Relaxed structures: I-42d ZnGeP2(100) on Pna21 CdP2(100)

1 cell of ZnGeP2(100) on 2 of CdP2(100), with [010] along [010]; the film is strained by −0.5% and −3.2% in the plane and +1.9% along its normal. The learned potential PET-MAD placed the film on the substrate, for up to three pairs of terminations. DFT then relaxed up to 6 Å on each side of the interface, with the rest of the substrate held and the rest of the film rigid, and the same atoms of each slab alone.

The strained slab of I-42d ZnGeP2(100) alone (18 Ge, 36 P and 18 Zn atoms), relaxed in r2SCAN+rVV10:
72
Lattice="0 5.4024 0 -10.3401 0 0 0 0 40.32" pbc="T T F"
Ge -6.823 1.385 7.405
Zn -2.446 0.752 8.647
P -0.975 4.525 8.876
P -3.983 2.332 9.067
P -8.289 1.506 9.158
P -6.764 5.305 9.265
Zn -10.276 0.616 10.397
Ge -2.434 3.551 10.398
Zn -7.626 3.389 10.494
Ge -5.035 0.863 10.558
P -1.138 2.141 11.765
P -3.723 4.855 11.826
P -8.933 4.785 11.881
P -6.287 2.169 11.961
Ge -7.621 0.767 13.236
Zn -2.416 0.802 13.217
Ge -10.225 3.445 13.232
Zn -4.97 3.538 13.281
P -8.905 2.124 14.589
P -6.322 4.845 14.621
P -1.149 4.805 14.622
P -3.736 2.124 14.651
Zn -10.193 0.775 16.005
Ge -5.032 0.773 16.004
Zn -7.618 3.474 16.005
Ge -2.441 3.475 16.004
P -6.319 2.104 17.389
P -1.152 2.144 17.388
P -8.906 4.825 17.418
P -3.735 4.825 17.356
Ge -7.611 0.773 18.771
Zn -2.448 0.772 18.771
Ge -10.202 3.474 18.771
Zn -5.022 3.476 18.772
P -8.905 2.124 20.123
P -3.736 2.124 20.185
P -6.322 4.845 20.155
P -1.149 4.805 20.156
Zn -10.193 0.775 21.538
Ge -5.032 0.773 21.538
Zn -7.618 3.474 21.538
Ge -2.441 3.475 21.538
P -6.319 2.104 22.922
P -1.152 2.144 22.922
P -3.735 4.825 22.89
P -8.906 4.825 22.952
Ge -7.611 0.773 24.304
Zn -2.448 0.772 24.305
Ge -10.202 3.474 24.305
Zn -5.022 3.476 24.305
P -8.905 2.124 25.657
P -3.736 2.124 25.719
P -6.322 4.845 25.689
P -1.149 4.805 25.689
Zn -7.666 3.533 27.031
Zn -10.221 0.8 27.102
Ge -5.017 0.765 27.075
Ge -2.416 3.443 27.084
P -6.346 2.172 28.339
P -3.716 4.782 28.421
P -1.17 2.133 28.545
P -8.912 4.845 28.484
Ge -7.601 0.866 29.748
Zn -5.025 3.393 29.833
Zn -2.393 0.615 29.93
Ge -10.204 3.539 29.916
P -5.892 5.295 31.047
P -4.349 1.526 31.149
P -8.641 2.337 31.251
P -1.315 4.533 31.43
Zn -10.186 0.76 31.627
Ge -5.726 1.256 32.958

The interface (16 Cd, 18 Ge, 68 P and 18 Zn atoms), relaxed in r2SCAN+rVV10:
120
Lattice="0 5.4024 0 -10.3401 0 0 0 0 57.6" pbc="T T F"
P -5.818 2.498 6.797
P -0.648 2.498 6.797
Cd -7.545 0.645 7.082
Cd -2.375 0.645 7.082
P -6.929 3.843 8.089
P -1.759 3.843 8.089
P -9.63 1.497 8.241
P -4.46 1.497 8.241
P -8.552 3.017 9.348
P -3.382 3.017 9.348
Cd -10.326 4.845 9.688
Cd -5.156 4.845 9.688
Cd -7.752 2.16 11.581
Cd -2.582 2.16 11.581
P -5.965 0.318 11.916
P -0.795 0.318 11.916
P -6.983 4.176 13.04
P -1.813 4.176 13.04
P -9.568 1.226 13.164
P -4.398 1.226 13.164
P -8.55 5.085 14.288
P -3.38 5.085 14.288
Cd -10.337 3.242 14.623
Cd -5.167 3.242 14.623
Cd -7.752 0.541 16.541
Cd -2.582 0.541 16.541
P -5.965 2.384 16.876
P -0.795 2.384 16.876
P -6.983 3.927 17.999
P -1.813 3.927 17.999
P -9.568 1.475 18.124
P -4.398 1.475 18.124
P -8.55 3.019 19.247
P -3.38 3.019 19.247
Cd -10.337 4.861 19.582
Cd -5.167 4.861 19.582
Cd -7.641 2.094 21.401
Cd -2.619 2.211 21.552
P -0.844 0.322 21.813
P -5.882 0.294 21.86
P -9.464 1.151 22.905
P -6.942 4.123 22.894
P -1.89 4.249 23.018
P -4.378 1.225 23.178
P -8.563 4.96 24.12
Cd -10.305 3.138 24.24
P -3.344 5.199 24.441
Cd -5.101 3.297 24.481
P -7.515 0.388 25.865
P -0.621 2.159 26.341
Zn -2.447 0.647 26.579
Ge -9.232 1.028 27.399
Ge -1.584 3.941 27.513
Zn -6.829 4.095 27.476
P -2.833 2.305 28.564
P -5.111 5.172 28.602
P -7.834 2.375 28.653
P -0.016 5.011 28.828
Ge -6.509 0.985 29.999
Zn -1.472 1.02 30.021
Ge -4.086 3.628 30.009
Zn -9.091 3.645 30.167
P -5.318 2.327 31.423
P -2.736 4.974 31.383
P -7.816 5.093 31.43
P -0.143 2.315 31.457
Ge -9.167 0.981 32.804
Zn -4.006 0.983 32.804
Zn -6.581 3.682 32.804
Ge -1.418 3.683 32.803
P -7.88 2.312 34.188
P -2.707 2.352 34.187
P -5.293 5.033 34.218
P -0.124 5.033 34.156
Ge -6.588 0.981 35.57
Zn -1.411 0.98 35.571
Zn -9.176 3.684 35.571
Ge -3.997 3.682 35.57
P -5.294 2.332 36.922
P -0.122 2.332 36.985
P -2.71 5.013 36.955
P -7.877 5.053 36.954
Ge -9.167 0.981 38.337
Zn -4.006 0.983 38.338
Zn -6.581 3.682 38.338
Ge -1.418 3.683 38.337
P -7.88 2.312 39.722
P -2.707 2.352 39.721
P -0.124 5.033 39.689
P -5.293 5.033 39.752
Ge -6.588 0.981 41.104
Zn -1.411 0.98 41.105
Zn -9.176 3.684 41.105
Ge -3.997 3.682 41.104
P -5.294 2.332 42.456
P -0.122 2.332 42.518
P -2.71 5.013 42.489
P -7.877 5.053 42.488
Ge -9.167 0.981 43.871
Zn -4.006 0.983 43.872
Zn -6.581 3.682 43.872
Ge -1.418 3.683 43.871
P -0.099 4.995 45.205
P -7.851 2.326 45.254
P -2.768 2.385 45.261
P -5.297 5.048 45.28
Zn -1.456 0.906 46.524
Ge -6.553 1.003 46.646
Zn -9.118 3.708 46.674
Ge -4.029 3.76 46.691
P -0.146 2.225 47.835
P -5.288 2.36 48.082
P -2.605 4.944 48.077
P -7.849 5.166 48.066
Zn -3.317 1.501 49.07
Ge -1.55 3.248 49.348
Zn -7.061 3.382 49.26
Ge -9.379 0.926 49.402
P -10.224 4.326 50.743
P -8.633 2.734 50.832

The strained slab of I-42d ZnGeP2(100) alone (18 Ge, 36 P and 18 Zn atoms), relaxed in r2SCAN+rVV10:
72
Lattice="0 5.4024 0 -10.3401 0 0 0 0 38.4" pbc="T T F"
P -8.626 4.621 6.72
P -10.204 3.02 6.819
Ge -9.353 1.034 8.151
Ge -1.545 4.101 8.198
Zn -7.063 3.997 8.312
Zn -3.309 0.454 8.466
P -5.278 5.009 9.449
P -7.852 2.208 9.49
P -2.606 2.417 9.459
P -0.151 5.148 9.7
Ge -4.026 3.603 10.85
Ge -6.537 0.965 10.893
Zn -9.128 3.668 10.866
Zn -1.461 1.067 11.019
P -5.288 2.318 12.26
P -0.091 2.369 12.333
P -7.845 5.038 12.278
P -2.762 4.981 12.273
Ge -9.158 0.983 13.669
Zn -3.998 0.984 13.67
Zn -6.573 3.683 13.669
Ge -1.41 3.684 13.669
P -0.115 5.035 15.021
P -7.871 2.314 15.054
P -2.698 2.354 15.053
P -5.284 5.035 15.083
Ge -6.58 0.983 16.436
Zn -1.403 0.982 16.436
Zn -9.168 3.686 16.436
Ge -3.988 3.684 16.436
P -5.285 2.334 17.788
P -2.701 5.015 17.821
P -7.868 5.055 17.82
P -0.114 2.333 17.85
Ge -9.158 0.983 19.203
Zn -3.998 0.984 19.203
Zn -6.573 3.683 19.203
Ge -1.41 3.684 19.202
P -7.871 2.314 20.587
P -2.698 2.354 20.587
P -5.284 5.035 20.617
P -0.115 5.035 20.555
Ge -6.58 0.983 21.969
Zn -1.403 0.982 21.97
Zn -9.168 3.686 21.97
Ge -3.988 3.684 21.97
P -5.285 2.334 23.322
P -0.114 2.333 23.384
P -2.701 5.015 23.354
P -7.868 5.055 23.354
Ge -9.158 0.983 24.736
Zn -3.998 0.984 24.737
Zn -6.573 3.683 24.737
Ge -1.41 3.684 24.736
P -7.843 2.328 26.119
P -2.76 2.386 26.127
P -5.289 5.05 26.146
P -0.09 4.997 26.07
Zn -1.448 0.908 27.389
Ge -6.545 1.005 27.511
Zn -9.11 3.71 27.54
Ge -4.02 3.762 27.557
P -0.137 2.227 28.701
P -5.28 2.361 28.948
P -2.597 4.946 28.942
P -7.841 5.168 28.931
Zn -3.308 1.503 29.935
Zn -7.053 3.384 30.126
Ge -1.542 3.25 30.214
Ge -9.37 0.928 30.267
P -10.216 4.327 31.608
P -8.624 2.736 31.698
